Relaxed structures from a DFT study of one H2O molecule in amorphous SiBCN with 8% H (modelled as Si28B24N54C8H10)

They can include metastable forms, forms that only their symmetry keeps from distorting, and reference structures, such as a clean host or a free molecule. Many lattices were held, and may come from another functional. Learned potentials proposed many of the starting structures, and made any amorphous part.

A cell of the film with one added H2O (24 B, 8 C, 12 H, 54 N, 1 O and 28 Si atoms), relaxed in r2SCAN+rVV10:
127
Lattice="10.8446 0.0363 -0.2325 0.0377 11.1321 0.0623 -0.2344 0.0622 10.9848" pbc="T T T"
N 6.276 0.446 0.057
N 4.57 4.099 0.116
N 8.024 6.866 0.137
H 8.765 0.992 0.162
B 2.171 7.215 0.267
N 4.111 1.294 0.364
Si 3.386 2.837 0.41
N 8.375 1.854 0.533
C 7.348 4.082 0.529
N 3.598 7.664 0.487
B 5.817 4.572 0.843
H 0.171 7.675 0.761
N 1.123 8.007 0.91
C 1.613 11.028 1.176
B 6.208 9.035 1.272
Si 5.259 0.38 1.426
N 5.77 5.738 1.724
Si 7.292 6.721 1.66
N 5.047 9.812 1.735
Si 1.215 9.414 1.942
B 8.104 4.294 1.984
N 2.755 2.591 2.071
Si 3.944 8.488 2.06
Si 7.79 1.673 2.153
N 6.98 8.315 2.256
Si 1.987 1.061 2.458
H 2.897 5.079 2.531
N 8.252 5.642 2.54
N 8.643 0.286 2.555
N 6.114 1.211 2.627
N 8.394 3.169 2.88
N 2.608 9.088 2.93
H 8.119 10.607 2.862
N -0.023 9.648 3.102
Si 10.177 0.125 3.223
Si 4.954 5.744 3.223
N 0.489 1.404 3.342
N 3.516 4.814 3.303
N 4.488 7.379 3.324
Si 3.313 3.139 3.624
B 6.718 8.357 3.694
H 2.132 7.406 3.802
Si 7.696 5.781 4.145
C 3.437 0.198 4.235
Si 5.349 0.929 4.184
B 2.723 9.892 4.197
N 6.075 5.103 4.426
H 2.581 5.992 4.447
B 0.672 2.312 4.457
N 4.725 2.578 4.516
N 7.4 7.41 4.502
N 5.712 9.075 4.495
Si 8.792 3.334 4.599
O 1.99 6.79 4.58
B 4.667 8.097 4.603
N 2.05 2.694 4.758
Si 0.043 9.275 4.845
N 8.936 5.03 5.006
H 10.48 7.03 5.009
C 9.977 10.893 5.044
N 10.412 2.716 5.225
N 10.083 7.939 5.225
N 7.332 2.829 5.343
C 1.782 9.18 5.35
N 6.659 11.163 5.285
Si 5.816 3.661 5.357
H 6.982 7.433 5.433
B 6.069 9.87 5.627
Si 2.728 1.355 5.751
H 2.636 3.979 5.772
B 2.432 7.724 5.812
N 3.94 7.915 5.795
Si 8.372 10.865 5.833
H 7.425 2.162 6.097
B 9.07 7.979 6.21
N 1.367 0.431 6.333
Si 10.524 1 6.336
N 2.913 4.843 6.25
B 8.943 5.343 6.409
B 1.992 10.219 6.424
N 8.427 9.252 6.576
N 8.731 6.687 6.918
N 8.808 0.93 6.964
Si 10.68 3.559 7.006
N 5.121 3.824 6.989
B 1.859 5.541 6.967
N 5.858 9.406 7.035
N 9.106 4.139 7.237
N 2.123 6.959 7.155
Si 4.29 8.786 7.244
B 3.914 4.63 7.268
N 3.104 10.028 7.31
H 5.686 0.618 7.548
C 3.386 1.825 7.527
B 4.899 2.457 7.498
N 6.033 1.571 7.653
N 0.907 4.758 7.795
N 0.249 2.079 7.949
Si 7.385 9.307 7.889
Si 7.678 1.301 8.231
B 8.165 6.656 8.235
B 3.152 6.785 8.186
Si 3.285 0.138 8.344
B 8.346 4.052 8.457
Si 1.783 2.051 8.713
C 3.479 5.272 8.697
N 4.02 7.855 8.655
N 7.684 7.901 8.847
N 7.952 5.371 8.907
N 7.499 10.732 8.908
N 7.995 2.805 9.178
Si 1.849 4.813 9.35
N 1.936 0.445 9.426
N 4.646 10.991 9.366
B 4.405 5.076 9.944
Si 6.176 10.437 9.945
N 1.982 3.191 10.045
N 5.471 6.054 10.062
Si 4.679 7.628 10.231
B 7.304 7.943 10.234
Si 7.111 5.561 10.344
B 4.757 0.778 10.385
N 1.435 6.075 10.513
B 7.71 2.919 10.649
B 1.706 0.19 10.746
H 0.424 6.045 10.667
C 6.1 8.792 10.707

A cell of the film with one added H2O (24 B, 8 C, 12 H, 54 N, 1 O and 28 Si atoms), relaxed in r2SCAN+rVV10:
127
Lattice="10.8446 0.0363 -0.2325 0.0377 11.1321 0.0623 -0.2344 0.0622 10.9848" pbc="T T T"
N 6.228 0.496 0.05
N 4.546 4.121 0.09
N 8 6.876 0.15
H 8.741 0.997 0.173
B 2.171 7.261 0.257
N 4.051 1.315 0.367
Si 3.353 2.875 0.358
N 8.361 1.862 0.548
C 7.316 4.094 0.534
N 3.587 7.709 0.486
H 0.17 7.824 0.631
B 5.778 4.6 0.844
N 1.12 8.061 0.919
C 1.265 11.125 1
B 6.204 9.056 1.279
Si 5.221 0.413 1.435
N 5.73 5.758 1.736
Si 7.251 6.725 1.667
N 5.062 9.84 1.734
Si 1.183 9.506 1.924
N 2.59 2.651 1.978
B 8.062 4.302 1.988
Si 1.522 1.323 2.073
Si 3.909 8.555 2.063
Si 7.745 1.683 2.161
N 6.947 8.311 2.268
N 8.231 5.656 2.547
N 8.565 0.279 2.584
N 6.081 1.23 2.636
H 0.743 6.734 2.583
N 2.635 9.372 2.806
N 8.349 3.183 2.882
H 10.408 5.925 2.871
N 10.798 9.713 2.864
H 8.002 10.665 2.987
H 2.607 5.26 3.057
Si 10.1 0.122 3.237
Si 4.845 5.769 3.22
N 0.323 1.488 3.277
N 3.478 4.778 3.289
O 0.509 6.075 3.264
N 4.364 7.414 3.334
Si 3.247 3.12 3.575
B 6.698 8.362 3.704
Si 5.329 0.928 4.212
Si 7.636 5.794 4.15
B 2.792 9.997 4.171
B 0.621 2.345 4.441
N 6.02 5.141 4.406
C 3.609 0.142 4.451
N 4.684 2.598 4.459
N 7.394 7.429 4.513
N 5.688 9.071 4.499
Si 8.739 3.345 4.601
B 4.614 8.127 4.601
N 2.013 2.649 4.72
Si 0.051 9.264 4.826
H 10.452 7.037 4.946
N 8.878 5.041 5.008
C 9.988 10.89 5.053
N 10.38 2.756 5.202
N 10.085 7.942 5.228
N 7.272 2.843 5.328
Si 5.752 3.688 5.307
C 1.804 9.139 5.276
N 6.708 11.144 5.274
H 6.983 7.459 5.447
B 6.067 9.881 5.619
Si 2.757 1.331 5.72
H 2.611 4.093 5.664
N 3.94 7.914 5.835
Si 8.385 10.865 5.849
B 2.489 7.896 5.99
H 7.326 2.185 6.093
N 2.874 4.909 6.222
B 9.081 7.986 6.223
N 1.376 0.402 6.298
Si 10.541 1 6.333
B 8.91 5.354 6.41
B 2.007 10.193 6.386
N 8.456 9.261 6.605
N 5.074 3.84 6.947
B 1.824 5.612 6.924
N 8.723 6.698 6.926
N 8.825 0.94 6.972
Si 10.663 3.597 6.961
N 5.875 9.424 7.038
N 9.083 4.146 7.233
B 3.874 4.659 7.221
N 2.105 7.033 7.171
Si 4.323 8.805 7.279
N 3.083 10 7.324
H 5.684 0.641 7.53
C 3.381 1.836 7.506
B 4.884 2.475 7.469
N 6.028 1.595 7.637
N 0.87 4.827 7.755
N 0.276 2.121 7.884
Si 7.4 9.326 7.905
Si 7.676 1.321 8.225
B 8.164 6.67 8.246
B 3.167 6.802 8.194
Si 3.27 0.149 8.313
B 8.337 4.064 8.464
Si 1.804 2.1 8.643
C 3.464 5.297 8.671
N 4.027 7.868 8.673
N 7.947 5.384 8.918
N 7.689 7.917 8.862
N 7.483 10.761 8.916
N 7.986 2.817 9.188
N 1.888 0.474 9.343
Si 1.82 4.865 9.312
N 4.609 11.006 9.367
B 4.39 5.097 9.921
N 1.954 3.228 9.992
Si 6.153 10.475 9.95
N 5.457 6.072 10.062
B 7.297 7.961 10.245
Si 7.095 5.573 10.349
Si 4.679 7.651 10.253
B 4.705 0.801 10.387
N 1.419 6.143 10.475
B 1.502 0.221 10.604
H 0.409 6.114 10.637
B 7.691 2.927 10.66
C 6.101 8.823 10.712

A cell of the film with one added H2O (24 B, 8 C, 12 H, 54 N, 1 O and 28 Si atoms), relaxed in r2SCAN+rVV10:
127
Lattice="10.8446 0.0363 -0.2325 0.0377 11.1321 0.0623 -0.2344 0.0622 10.9848" pbc="T T T"
N 6.23 0.498 0.051
N 4.548 4.123 0.091
H 8.744 0.999 0.174
N 8.001 6.877 0.153
B 2.173 7.264 0.257
N 4.053 1.318 0.368
Si 3.354 2.877 0.359
N 8.363 1.864 0.55
C 7.316 4.096 0.536
N 3.589 7.711 0.487
H 0.172 7.83 0.624
B 5.779 4.602 0.845
N 1.122 8.064 0.917
C 1.266 11.126 1.002
B 6.206 9.058 1.281
Si 5.223 0.415 1.436
N 5.729 5.76 1.738
Si 7.25 6.727 1.669
N 5.064 9.842 1.736
Si 1.184 9.507 1.925
N 2.592 2.652 1.979
B 8.062 4.303 1.99
Si 1.524 1.324 2.075
Si 3.911 8.557 2.065
Si 7.747 1.684 2.162
N 6.948 8.313 2.27
N 8.229 5.657 2.549
H 0.698 6.671 2.547
N 8.567 0.28 2.585
N 6.083 1.232 2.637
H 10.351 5.869 2.822
N 2.637 9.375 2.807
N 8.35 3.185 2.884
N 10.8 9.714 2.866
H 2.606 5.256 3.04
H 8.004 10.667 2.988
Si 10.102 0.124 3.238
Si 4.844 5.772 3.221
O 0.465 5.974 3.189
N 0.324 1.49 3.279
N 3.477 4.78 3.288
N 4.366 7.417 3.336
Si 3.247 3.122 3.576
B 6.699 8.364 3.706
Si 5.33 0.93 4.213
Si 7.634 5.795 4.153
B 2.793 9.999 4.171
B 0.621 2.348 4.442
N 6.018 5.143 4.407
C 3.61 0.144 4.452
N 4.684 2.6 4.46
N 7.393 7.43 4.516
N 5.689 9.074 4.5
Si 8.74 3.346 4.603
B 4.615 8.129 4.602
N 2.014 2.651 4.721
Si 0.051 9.266 4.827
H 10.441 7.032 4.936
N 8.875 5.042 5.011
C 9.99 10.891 5.054
N 10.38 2.758 5.204
N 10.085 7.941 5.223
N 7.272 2.844 5.329
Si 5.752 3.69 5.308
C 1.806 9.14 5.277
N 6.709 11.146 5.276
H 6.982 7.461 5.449
B 6.069 9.883 5.621
Si 2.758 1.333 5.722
H 2.611 4.096 5.665
N 3.942 7.917 5.837
Si 8.387 10.867 5.85
B 2.491 7.898 5.992
H 7.325 2.186 6.094
N 2.874 4.911 6.223
B 9.083 7.986 6.222
N 1.378 0.404 6.299
Si 10.543 1.002 6.334
B 8.91 5.355 6.412
B 2.009 10.195 6.387
N 8.46 9.262 6.607
N 5.073 3.842 6.948
B 1.824 5.614 6.926
N 8.726 6.7 6.928
N 8.826 0.942 6.974
Si 10.665 3.599 6.963
N 5.878 9.424 7.04
N 9.084 4.147 7.235
B 3.874 4.661 7.222
N 2.107 7.036 7.173
Si 4.326 8.807 7.281
N 3.086 10.002 7.325
H 5.685 0.643 7.532
C 3.382 1.838 7.508
B 4.885 2.478 7.471
N 6.03 1.598 7.639
N 0.871 4.83 7.758
N 0.278 2.123 7.885
Si 7.403 9.328 7.907
Si 7.677 1.323 8.227
B 8.167 6.672 8.248
B 3.168 6.805 8.196
Si 3.271 0.15 8.315
B 8.339 4.066 8.466
Si 1.806 2.102 8.645
C 3.465 5.299 8.672
N 4.029 7.87 8.675
N 7.95 5.386 8.92
N 7.693 7.919 8.865
N 7.485 10.763 8.917
N 7.988 2.819 9.19
N 1.89 0.475 9.345
Si 1.821 4.867 9.314
N 4.611 11.008 9.369
B 4.391 5.099 9.922
N 1.955 3.23 9.994
Si 6.155 10.476 9.951
N 5.458 6.074 10.063
B 7.3 7.963 10.247
Si 4.68 7.653 10.255
B 4.708 0.803 10.388
Si 7.096 5.575 10.351
N 1.422 6.144 10.477
B 1.503 0.222 10.606
H 0.413 6.112 10.646
B 7.692 2.929 10.662
C 6.103 8.825 10.714

A cell of the film with one added H2O (24 B, 8 C, 12 H, 54 N, 1 O and 28 Si atoms), relaxed in r2SCAN+rVV10:
127
Lattice="11.104 -0.0794 -0.009 -0.0814 11.1302 0.3757 -0.0096 0.3697 10.8631" pbc="T T T"
N 10.897 7.184 0.247
Si 5.928 3.828 0.323
N 5.609 5.485 0.308
C 2.484 7.533 0.478
N 9.082 8.941 0.541
N 3.831 10.158 0.545
N 10.775 3.32 0.742
B 8.119 7.821 0.718
N 2.264 4.775 0.785
N 10.944 10.312 1.138
H 5.479 5.826 1.269
B 2.197 6.139 1.26
Si 5.733 8.354 1.261
B 9.469 10.143 1.276
C 2.131 1.728 1.362
Si 3.928 2.231 1.43
Si 1.305 3.408 1.43
B 4.794 10.822 1.485
Si 2.928 9.002 1.606
N 8.949 0.017 1.762
Si 10.679 6.449 1.796
N 7.148 7.502 1.799
N 6.084 3.322 1.925
B 9.94 3.632 1.912
C 6.002 10.018 1.919
N 4.57 0.768 1.977
N 9.54 5.008 2.152
B 0.462 9.937 2.349
N 1.255 6.348 2.382
C 4.313 8.199 2.496
N 1.902 10.009 2.61
B 5.037 4.19 2.73
Si 2.057 0.539 2.803
N 3.871 3.359 2.788
N 9.901 7.482 2.816
B 6.968 2.784 2.948
Si 7.353 10.748 2.867
N 9.882 2.635 3.09
B 5.032 9.43 3.113
N 1.117 3.402 3.248
B 8.45 5.069 3.201
N 5.236 5.453 3.173
Si 10.016 0.086 3.255
B 0.147 2.317 3.311
N 0.438 0.964 3.427
B 9.567 8.768 3.356
C 6.808 1.215 3.546
N 10.643 9.663 3.471
N 7.787 3.825 3.586
Si 7.32 7.459 3.592
Si 4.457 6.81 3.717
Si 4.925 0.674 3.771
B 1.493 6.56 3.788
Si 2.709 2.94 3.948
C 8.134 9.074 3.881
B 9.831 6.6 3.966
N 3.091 1.208 4.071
N 8.428 6.174 4.167
N 4.901 10.065 4.415
N 2.837 6.548 4.512
N 8.944 0.1 4.628
Si 9.099 3.141 4.557
C 0.151 6.379 4.63
N 5.868 7.526 4.567
B 7.854 1.117 4.71
H 5.96 4.012 4.999
Si 0.627 4.583 5.146
B 8.119 9.948 5.131
N 2.313 3.887 5.336
Si 5.663 8.928 5.54
N 8.143 2.187 5.649
O 4.989 1.041 5.719
N 10.237 3.825 5.662
H 5.343 2.004 5.816
H 4.017 1.077 5.863
N 5.932 3.52 5.905
Si 2.873 5.431 5.853
H 0.792 9.199 6.139
N 7.115 9.698 6.125
B 7.353 3.193 6.318
Si 0.154 6.939 6.44
N 4.351 5.368 6.683
N 1.222 5.544 6.765
H 8.927 6.719 6.85
B 5.078 4.09 6.912
N 4.81 8.277 6.873
N 0.743 8.531 6.91
H 7.064 10.234 6.988
N 9.788 6.257 7.146
Si 9.664 4.516 7.21
N 7.99 4.031 7.353
H 4.147 8.879 7.367
Si 4.896 6.729 7.64
H 4.755 0.936 7.961
B 1.054 4.843 8.093
N 5.365 3.52 8.229
N 10.886 4.126 8.447
N 6.326 6.197 8.488
Si 6.804 4.489 8.562
Si 1.188 8.948 8.562
N 4.323 1.228 8.838
N 2.276 5.079 8.817
B 2.447 6.502 8.865
N 3.732 7.043 8.859
N 2.832 9.641 9.014
N 1.258 7.32 9.143
B 4.681 2.596 9.194
H 8.536 7.519 9.604
N -0.07 9.688 9.6
H 9.372 1.41 9.728
N 10.387 1.49 9.665
N 1.793 0.663 9.908
Si 11.01 3.108 9.904
Si 3.191 11.097 9.911
Si 3.727 8.356 9.969
N 1.601 3.056 10.066
N 7.283 3.964 10.12
Si 6.333 6.932 10.09
Si 2.805 4.276 10.211
N 7.973 7.324 10.431
N 5.412 8.404 10.415
Si 0.141 11.246 10.379
H 8.094 4.454 10.513
C 4.371 3.306 10.591
B 1.132 7.588 10.562
B 10.304 8.807 10.668
B 1.886 1.826 10.76

A cell of the film with one added H2O (24 B, 8 C, 12 H, 54 N, 1 O and 28 Si atoms), relaxed in r2SCAN+rVV10:
127
Lattice="11.104 -0.0794 -0.009 -0.0814 11.1302 0.3757 -0.0096 0.3697 10.8631" pbc="T T T"
Si 5.94 3.832 0.324
N 5.612 5.486 0.306
C 2.472 7.546 0.459
N 3.851 10.147 0.519
N 9.076 8.95 0.551
B 8.115 7.826 0.718
N 10.795 3.316 0.761
N 2.279 4.782 0.804
B 2.193 6.156 1.249
N 10.935 10.326 1.151
H 5.465 5.828 1.263
Si 5.727 8.335 1.262
B 9.463 10.149 1.288
C 2.139 1.738 1.4
Si 3.924 2.255 1.409
B 4.813 10.802 1.438
Si 1.323 3.421 1.454
Si 2.926 9.005 1.589
N 8.943 0.022 1.786
Si 10.684 6.46 1.784
N 7.15 7.498 1.802
N 4.602 0.785 1.893
N 6.111 3.331 1.929
B 9.958 3.623 1.926
C 6.001 9.999 1.928
N 9.552 4.998 2.16
N 1.254 6.359 2.373
B 0.465 9.952 2.353
C 4.299 8.195 2.496
N 1.91 10.022 2.608
B 5.06 4.189 2.736
Si 2.077 0.535 2.837
N 3.901 3.345 2.798
N 9.909 7.482 2.824
Si 7.357 10.712 2.885
B 6.97 2.789 2.967
N 9.91 2.614 3.106
B 5.029 9.417 3.116
B 8.46 5.055 3.204
N 5.245 5.455 3.173
Si 10.025 0.099 3.27
B 0.179 2.312 3.346
N 1.15 3.388 3.277
B 9.577 8.766 3.362
N 0.469 0.956 3.502
N 10.648 9.671 3.48
Si 4.915 0.662 3.617
C 6.77 1.208 3.592
N 7.813 3.803 3.595
Si 7.318 7.45 3.591
Si 4.446 6.802 3.717
B 1.486 6.536 3.785
C 8.137 9.065 3.89
Si 2.761 2.934 3.981
B 9.832 6.578 3.96
N 3.177 1.187 4.11
N 8.423 6.166 4.161
N 4.887 10.081 4.416
N 2.827 6.525 4.509
N 8.944 0.097 4.644
Si 9.11 3.112 4.575
C 0.143 6.332 4.621
N 5.86 7.538 4.556
B 7.834 1.105 4.748
H 5.966 4.05 5
B 8.117 9.943 5.137
Si 0.634 4.551 5.158
N 2.325 3.866 5.359
Si 5.649 8.929 5.539
N 8.14 2.172 5.662
N 10.251 3.779 5.681
N 5.949 3.561 5.903
Si 2.867 5.42 5.866
H 0.736 9.099 6.042
N 7.096 9.714 6.12
B 7.326 3.182 6.316
Si 0.131 6.892 6.433
N 4.339 5.367 6.686
N 1.211 5.514 6.766
H 8.905 6.664 6.836
H 1.713 11.294 6.833
B 5.078 4.074 6.891
N 4.8 8.276 6.866
N 0.697 8.48 6.852
H 7.069 10.217 7.004
N 9.769 6.213 7.141
H 0.169 11.233 7.08
Si 9.656 4.476 7.226
N 7.989 3.994 7.367
H 4.152 8.88 7.377
O 1.034 11.032 7.48
Si 4.885 6.722 7.639
H 4.624 1.015 7.879
B 1.041 4.85 8.109
N 5.356 3.531 8.23
N 10.883 4.115 8.465
N 6.324 6.199 8.481
Si 1.168 9.072 8.464
Si 6.794 4.484 8.554
N 4.285 1.258 8.811
N 2.236 5.128 8.855
B 2.419 6.557 8.855
N 3.727 7.054 8.855
N 2.855 9.66 8.997
N 1.255 7.415 9.095
B 4.672 2.614 9.18
H 8.535 7.526 9.603
N 11.002 9.633 9.585
H 9.377 1.422 9.693
N 10.394 1.5 9.666
Si 11.025 3.109 9.921
Si 3.186 11.11 9.895
N 1.799 0.651 9.974
Si 3.721 8.376 9.954
N 1.618 3.054 10.088
N 7.284 3.968 10.117
Si 6.33 6.932 10.082
Si 2.805 4.299 10.215
N 7.969 7.332 10.429
N 5.408 8.4 10.418
Si 0.139 11.254 10.386
H 8.1 4.456 10.501
B 1.122 7.638 10.517
C 4.374 3.322 10.587
B 10.295 8.82 10.656
B 1.895 1.825 10.796
N 10.882 7.565 11.093

A cell of the film with one added H2O (24 B, 8 C, 12 H, 54 N, 1 O and 28 Si atoms), relaxed in r2SCAN+rVV10:
127
Lattice="11.104 -0.0794 -0.009 -0.0814 11.1302 0.3757 -0.0096 0.3697 10.8631" pbc="T T T"
Si 5.936 3.834 0.324
N 5.599 5.491 0.303
N 10.899 7.181 0.259
C 2.486 7.532 0.478
N 3.851 10.146 0.503
N 9.086 8.938 0.564
B 8.122 7.819 0.728
N 10.778 3.299 0.755
N 2.263 4.773 0.789
N 10.936 10.329 1.143
H 5.478 5.83 1.267
B 2.202 6.137 1.266
Si 5.738 8.331 1.273
B 9.462 10.153 1.286
C 2.137 1.718 1.382
Si 3.915 2.248 1.401
Si 1.311 3.399 1.437
B 4.821 10.805 1.425
Si 2.93 9.005 1.596
N 8.945 0.027 1.778
Si 10.689 6.448 1.81
N 7.154 7.488 1.807
N 4.616 0.788 1.875
N 6.118 3.351 1.929
B 9.956 3.616 1.931
C 6.01 10.003 1.916
N 9.564 4.995 2.175
B 0.464 9.954 2.347
N 1.264 6.349 2.389
C 4.309 8.199 2.494
N 1.911 10.019 2.603
B 5.056 4.198 2.727
Si 2.077 0.535 2.84
N 3.892 3.361 2.77
N 9.91 7.484 2.83
Si 7.363 10.719 2.887
B 6.97 2.8 2.969
N 9.908 2.612 3.111
B 5.035 9.426 3.11
B 8.469 5.059 3.216
N 5.239 5.461 3.178
Si 10.024 0.106 3.268
B 0.18 2.312 3.341
N 1.15 3.386 3.255
B 9.574 8.772 3.36
N 0.47 0.957 3.482
N 10.645 9.676 3.47
Si 4.916 0.672 3.607
C 6.764 1.223 3.59
N 7.816 3.812 3.599
Si 7.322 7.454 3.603
Si 4.452 6.813 3.725
B 1.495 6.558 3.797
C 8.136 9.07 3.888
Si 2.758 2.944 3.963
B 9.834 6.597 3.977
N 3.19 1.206 4.078
N 8.43 6.171 4.173
N 4.893 10.09 4.404
N 2.835 6.554 4.519
N 8.929 0.106 4.62
Si 9.115 3.117 4.58
C 0.153 6.37 4.637
N 5.862 7.545 4.563
B 7.828 1.111 4.747
H 5.983 4.065 5
B 8.109 9.954 5.138
Si 0.634 4.58 5.168
N 2.322 3.891 5.339
Si 5.658 8.947 5.543
N 8.146 2.18 5.661
N 10.247 3.813 5.677
N 5.96 3.573 5.901
Si 2.874 5.435 5.861
H 0.779 9.191 6.143
N 7.09 9.738 6.122
B 7.336 3.186 6.316
Si 0.144 6.93 6.447
N 4.347 5.375 6.679
N 1.217 5.539 6.772
B 5.082 4.079 6.883
H 8.919 6.707 6.869
N 4.801 8.283 6.867
N 0.727 8.524 6.915
H 7.064 10.21 7.034
Si 9.659 4.502 7.223
N 9.783 6.244 7.154
N 7.996 4.008 7.368
H 4.149 8.887 7.372
Si 4.893 6.729 7.63
H 4.487 1.063 7.813
B 1.051 4.84 8.102
N 5.352 3.53 8.223
N 10.887 4.122 8.46
Si 6.794 4.483 8.55
N 6.327 6.199 8.48
Si 1.174 8.941 8.563
H 6.267 0.313 8.841
N 4.271 1.255 8.795
N 2.274 5.077 8.824
B 2.449 6.501 8.868
N 3.732 7.046 8.858
N 2.817 9.64 9.005
O 6.792 10.727 8.969
N 1.256 7.316 9.149
B 4.666 2.617 9.171
H 9.375 1.391 9.515
H 6.452 9.951 9.46
N 10.384 1.485 9.636
H 8.534 7.537 9.604
N 11.026 9.601 9.599
N 1.78 0.648 9.935
Si 11.006 3.096 9.909
Si 3.167 11.1 9.887
Si 3.722 8.362 9.964
N 1.6 3.046 10.087
N 7.274 3.967 10.114
Si 6.337 6.922 10.081
Si 2.802 4.275 10.213
N 7.971 7.335 10.43
N 5.423 8.411 10.408
Si 0.121 11.244 10.375
H 8.104 4.425 10.5
C 4.376 3.314 10.583
B 1.131 7.585 10.566
B 10.302 8.804 10.682
B 1.883 1.813 10.779

A cell of the film with one added H2O (24 B, 8 C, 12 H, 54 N, 1 O and 28 Si atoms), relaxed in r2SCAN+rVV10:
127
Lattice="11.104 -0.0794 -0.009 -0.0814 11.1302 0.3757 -0.0096 0.3697 10.8631" pbc="T T T"
Si 5.916 3.831 0.322
N 5.608 5.487 0.295
N 10.894 7.184 0.255
C 2.482 7.53 0.475
N 3.844 10.14 0.504
N 9.078 8.944 0.552
N 10.768 3.293 0.748
B 8.118 7.819 0.72
N 2.256 4.771 0.785
N 10.936 10.324 1.14
H 5.491 5.827 1.258
B 2.196 6.136 1.262
Si 5.733 8.335 1.257
B 9.464 10.153 1.282
C 2.129 1.713 1.382
Si 3.901 2.245 1.395
Si 1.301 3.395 1.425
B 4.813 10.805 1.416
Si 2.927 9.004 1.591
N 8.941 0.027 1.774
Si 10.684 6.447 1.804
N 7.149 7.492 1.8
N 4.612 0.789 1.868
N 6.118 3.35 1.923
B 9.951 3.613 1.925
C 6.015 10.011 1.896
N 9.561 4.993 2.172
B 0.462 9.951 2.345
N 1.258 6.348 2.386
C 4.311 8.203 2.489
N 1.908 10.015 2.605
B 5.052 4.197 2.722
Si 2.072 0.531 2.839
N 3.89 3.358 2.765
N 9.905 7.484 2.824
Si 7.361 10.716 2.888
B 6.968 2.802 2.965
N 9.903 2.608 3.108
B 5.035 9.431 3.098
N 1.145 3.386 3.247
B 8.466 5.058 3.212
N 5.235 5.462 3.168
Si 10.022 0.109 3.263
B 0.177 2.311 3.338
B 9.57 8.772 3.355
N 0.467 0.956 3.484
N 10.638 9.677 3.467
Si 4.911 0.676 3.599
C 6.76 1.224 3.585
N 7.812 3.812 3.597
Si 7.316 7.451 3.594
Si 4.448 6.813 3.717
B 1.49 6.559 3.792
C 8.13 9.068 3.883
Si 2.752 2.944 3.957
B 9.83 6.598 3.972
N 3.188 1.205 4.073
N 8.425 6.172 4.167
N 4.901 10.091 4.394
N 2.832 6.554 4.513
N 8.921 0.105 4.615
Si 9.111 3.118 4.577
C 0.147 6.372 4.634
N 5.859 7.54 4.56
B 7.825 1.116 4.74
H 5.979 4.052 4.998
B 8.109 9.952 5.129
Si 0.63 4.58 5.164
N 2.317 3.892 5.331
Si 5.648 8.94 5.534
N 8.143 2.179 5.658
N 10.243 3.814 5.673
N 5.955 3.565 5.902
Si 2.871 5.434 5.855
H 0.781 9.188 6.14
N 7.092 9.725 6.116
B 7.331 3.181 6.318
Si 0.141 6.929 6.445
N 4.345 5.374 6.672
N 1.213 5.537 6.767
B 5.075 4.074 6.881
H 8.914 6.701 6.864
N 4.796 8.284 6.864
N 0.724 8.523 6.913
H 7.069 10.238 6.995
Si 9.656 4.498 7.222
N 9.779 6.241 7.152
N 7.991 4.005 7.368
H 4.135 8.882 7.365
Si 4.888 6.726 7.627
H 4.634 1.001 7.872
B 1.048 4.837 8.097
N 5.343 3.532 8.223
N 10.885 4.116 8.455
Si 6.781 4.484 8.539
N 6.325 6.199 8.476
Si 1.176 8.941 8.561
N 4.262 1.252 8.79
N 2.27 5.074 8.818
B 2.444 6.499 8.864
N 3.727 7.043 8.852
N 2.818 9.635 9.001
N 1.252 7.314 9.146
B 4.658 2.602 9.164
O 7.518 1.077 9.549
H 9.372 1.35 9.534
N 10.393 1.477 9.629
H 8.535 7.53 9.602
N -0.077 9.682 9.604
N 1.791 0.643 9.937
H 7.388 1.993 9.879
Si 11.004 3.08 9.899
Si 3.177 11.1 9.878
Si 3.722 8.359 9.962
N 1.596 3.045 10.091
N 7.258 3.938 10.108
Si 6.334 6.932 10.076
Si 2.796 4.274 10.208
H 7.243 0.485 10.266
N 7.972 7.328 10.428
N 5.41 8.399 10.41
Si 0.129 11.248 10.37
H 8.091 4.392 10.498
C 4.364 3.311 10.579
B 1.127 7.585 10.563
B 10.3 8.807 10.674
B 1.884 1.808 10.777
